Relaxed structures: P63/mmc AuSn(10-11) on Fm-3m Ag(110)

2 cells of AuSn(10-11) on 5 of Ag(110), with [11-2-3] along [1-11]; the film is strained by +2.4% and −1.4% in the plane and −0.5% along its normal. The learned potential PET-MAD placed the film on the substrate, for up to three pairs of terminations. DFT then relaxed up to 6 Å on each side of the interface, with the rest of the substrate held and the rest of the film rigid, and the same atoms of each slab alone.

The interface (40 Ag, 16 Au and 16 Sn atoms), relaxed in r2SCAN+rVV10:
72
Lattice="-5.7737 4.0827 0 -2.8869 -8.1653 0 0 0 35.84" pbc="T T F"
Ag -4.33 -6.123 6.848
Ag -7.217 -2.04 6.848
Ag -4.33 -2.04 6.848
Ag -1.443 -2.04 6.848
Ag -4.33 2.042 6.848
Ag -8.658 -4.082 8.171
Ag -5.771 -4.082 8.171
Ag -2.884 -4.082 8.171
Ag -5.771 0.001 8.171
Ag -2.884 0.001 8.171
Ag -4.326 -6.123 9.671
Ag -7.213 -2.04 9.671
Ag -4.326 -2.04 9.671
Ag -1.439 -2.04 9.671
Ag -4.326 2.042 9.671
Ag -2.886 -8.165 11.094
Ag -5.773 -4.082 11.094
Ag -2.886 -4.082 11.094
Ag -5.773 0.001 11.094
Ag -2.886 0.001 11.094
Ag -4.331 -6.12 12.531
Ag -7.217 -2.047 12.545
Ag -4.333 2.047 12.538
Ag -4.328 -2.056 12.575
Ag -1.439 -2.051 12.56
Ag -5.755 -4.093 13.989
Ag -2.868 -4.076 14.021
Ag -5.771 -0.014 13.971
Ag -2.909 -0.013 13.973
Ag -0.016 0 13.98
Ag -4.299 -6.126 15.387
Ag -7.19 -2.092 15.41
Ag -4.366 2.075 15.381
Ag -4.33 -2.117 15.54
Ag -1.483 -2.002 15.466
Ag -5.781 -0.004 16.751
Ag -2.939 0.109 16.779
Ag -2.916 -8.057 16.881
Ag -5.699 -4.307 16.912
Ag -2.857 -4.186 16.927
Au -6.733 -2.162 18.24
Au -4.606 2.004 18.28
Au -1.703 -1.816 18.361
Sn -4.196 -2.747 19.171
Sn -2.408 0.916 19.438
Au -3.178 -5.345 19.583
Sn -6.381 0.144 19.777
Sn -8.069 -4.025 19.871
Au -5.433 -4.719 21.039
Au -3.906 -0.725 21.073
Sn -1.483 -1.312 22.293
Sn -2.923 -5.403 22.384
Au -7.613 -3.962 22.639
Au -6.21 0.155 22.599
Sn -3.7 1.533 22.839
Sn -5.181 -2.497 22.855
Au -2.682 -3.244 24.131
Au -1.239 0.839 24.131
Sn -7.45 -3.916 25.492
Sn -6.007 0.166 25.492
Au -4.946 -2.485 25.698
Au -3.502 1.598 25.698
Sn -3.903 -5.127 25.895
Sn -2.46 -1.044 25.895
Au -7.257 -1.699 27.271
Au -5.814 2.384 27.271
Sn -4.803 -2.304 28.578
Sn -3.359 1.779 28.578
Au -3.974 -4.881 28.68
Au -2.531 -0.798 28.68
Sn -2.925 -7.565 28.975
Sn -1.482 -3.483 28.975

The strained slab of P63/mmc AuSn(10-11) alone (16 Au and 16 Sn atoms), relaxed in r2SCAN+rVV10:
32
Lattice="-5.7737 4.0827 0 -2.8869 -8.1653 0 0 0 24" pbc="T T F"
Au -6.393 -2.192 6.854
Au -4.95 1.892 6.852
Sn -3.935 -2.87 7.394
Sn -2.492 1.213 7.395
Au -3.099 -5.43 7.847
Au -1.656 -1.347 7.847
Sn -7.95 -3.947 8.199
Sn -6.505 0.137 8.198
Au -5.368 -4.73 9.312
Au -3.924 -0.647 9.312
Sn -2.924 -5.488 10.696
Sn -1.48 -1.405 10.696
Au -7.596 -4.024 10.97
Au -6.153 0.058 10.97
Sn -5.08 -2.553 11.055
Sn -3.636 1.53 11.055
Au -2.683 -3.294 12.435
Au -1.24 0.788 12.435
Sn -7.451 -3.966 13.796
Sn -6.008 0.116 13.796
Au -4.947 -2.535 14.002
Au -3.503 1.548 14.002
Sn -3.904 -5.177 14.199
Sn -2.461 -1.095 14.199
Au -7.258 -1.749 15.575
Au -5.815 2.333 15.575
Sn -4.804 -2.354 16.881
Sn -3.36 1.729 16.881
Au -3.975 -4.931 16.984
Au -2.531 -0.848 16.984
Sn -2.926 -7.616 17.279
Sn -1.483 -3.533 17.279

The interface (40 Ag, 16 Au and 16 Sn atoms), relaxed in r2SCAN+rVV10:
72
Lattice="-5.7737 4.0827 0 -2.8869 -8.1653 0 0 0 35.84" pbc="T T F"
Ag -4.33 -6.123 6.716
Ag -7.217 -2.04 6.716
Ag -4.33 -2.04 6.716
Ag -1.443 -2.04 6.716
Ag -4.33 2.042 6.716
Ag -8.658 -4.082 8.039
Ag -5.771 -4.082 8.039
Ag -2.884 -4.082 8.039
Ag -5.771 0.001 8.039
Ag -2.884 0.001 8.039
Ag -4.326 -6.123 9.54
Ag -7.213 -2.04 9.54
Ag -4.326 -2.04 9.54
Ag -1.439 -2.04 9.54
Ag -4.326 2.042 9.54
Ag -2.886 -8.165 10.963
Ag -5.773 -4.082 10.963
Ag -2.886 -4.082 10.963
Ag -5.773 0.001 10.963
Ag -2.886 0.001 10.963
Ag -4.325 -6.12 12.412
Ag -7.217 -2.045 12.429
Ag -4.323 -2.048 12.406
Ag -1.436 -2.045 12.434
Ag -4.338 2.052 12.423
Ag -5.768 -4.079 13.835
Ag -2.884 0.005 13.815
Ag -2.876 -4.085 13.857
Ag -5.76 -0.001 13.855
Ag -0.012 0.006 13.892
Ag -4.319 -6.115 15.318
Ag -4.317 -2.061 15.279
Ag -1.421 -2.055 15.339
Ag -7.233 -2.044 15.32
Ag -4.328 2.091 15.301
Ag -2.905 0.01 16.573
Ag -2.844 -4.111 16.74
Ag -5.737 -4.042 16.673
Ag -5.721 -0.03 16.711
Ag -0.064 0 16.82
Au -4.217 2.176 18.225
Sn -7.238 -2.217 18.419
Au -4.34 -2.03 18.354
Sn -1.277 -2.447 18.578
Sn -4.419 -4.751 19.131
Sn -2.776 0.147 19.285
Au -5.793 3.903 19.903
Au -1.663 -4.501 20.463
Sn -4.976 -1.296 21.357
Sn -6.652 -5.323 21.51
Au -4.076 -3.93 21.823
Au -2.469 0.246 21.95
Sn -2.894 -6.522 22.084
Sn -1.477 -2.339 22.133
Au -6.235 -3.183 23.377
Au -4.791 0.899 23.377
Sn -3.775 -3.891 24.691
Sn -2.331 0.192 24.691
Au -2.716 -6.533 24.927
Au -1.272 -2.451 24.927
Sn -6 -0.997 25.146
Sn -4.557 3.086 25.146
Au -5.007 -5.768 26.453
Au -3.564 -1.685 26.453
Sn -2.448 -6.541 27.701
Sn -1.005 -2.458 27.701
Au -5.809 -0.995 28.049
Au -4.365 3.087 28.049
Sn -4.923 -3.58 28.354
Sn -3.479 0.503 28.354
Au -2.495 -4.236 29.112
Au -1.052 -0.154 29.112

The strained slab of P63/mmc AuSn(10-11) alone (16 Au and 16 Sn atoms), relaxed in r2SCAN+rVV10:
32
Lattice="-5.7737 4.0827 0 -2.8869 -8.1653 0 0 0 24" pbc="T T F"
Sn -7.492 -2.88 6.733
Sn -6.049 1.202 6.733
Au -6.425 -5.599 7.066
Sn -4.152 -4.095 7.118
Au -4.982 -1.517 7.066
Sn -2.709 -0.013 7.118
Au -1.695 -4.659 8.378
Au -0.252 -0.577 8.378
Sn -6.514 -5.363 9.817
Sn -5.071 -1.28 9.817
Au -4.012 -3.923 9.983
Au -2.569 0.16 9.983
Sn -2.936 -6.543 10.155
Sn -1.493 -2.46 10.156
Au -6.264 -3.166 11.544
Au -4.82 0.917 11.544
Sn -3.804 -3.873 12.858
Sn -2.36 0.209 12.858
Au -2.744 -6.516 13.094
Au -1.301 -2.433 13.094
Sn -6.029 -0.979 13.313
Sn -4.586 3.103 13.313
Au -5.036 -5.75 14.62
Au -3.593 -1.668 14.62
Sn -2.477 -6.523 15.868
Sn -1.034 -2.441 15.868
Au -5.838 -0.978 16.216
Au -4.394 3.105 16.216
Sn -4.951 -3.562 16.521
Sn -3.508 0.52 16.521
Au -2.524 -4.219 17.279
Au -1.08 -0.136 17.279
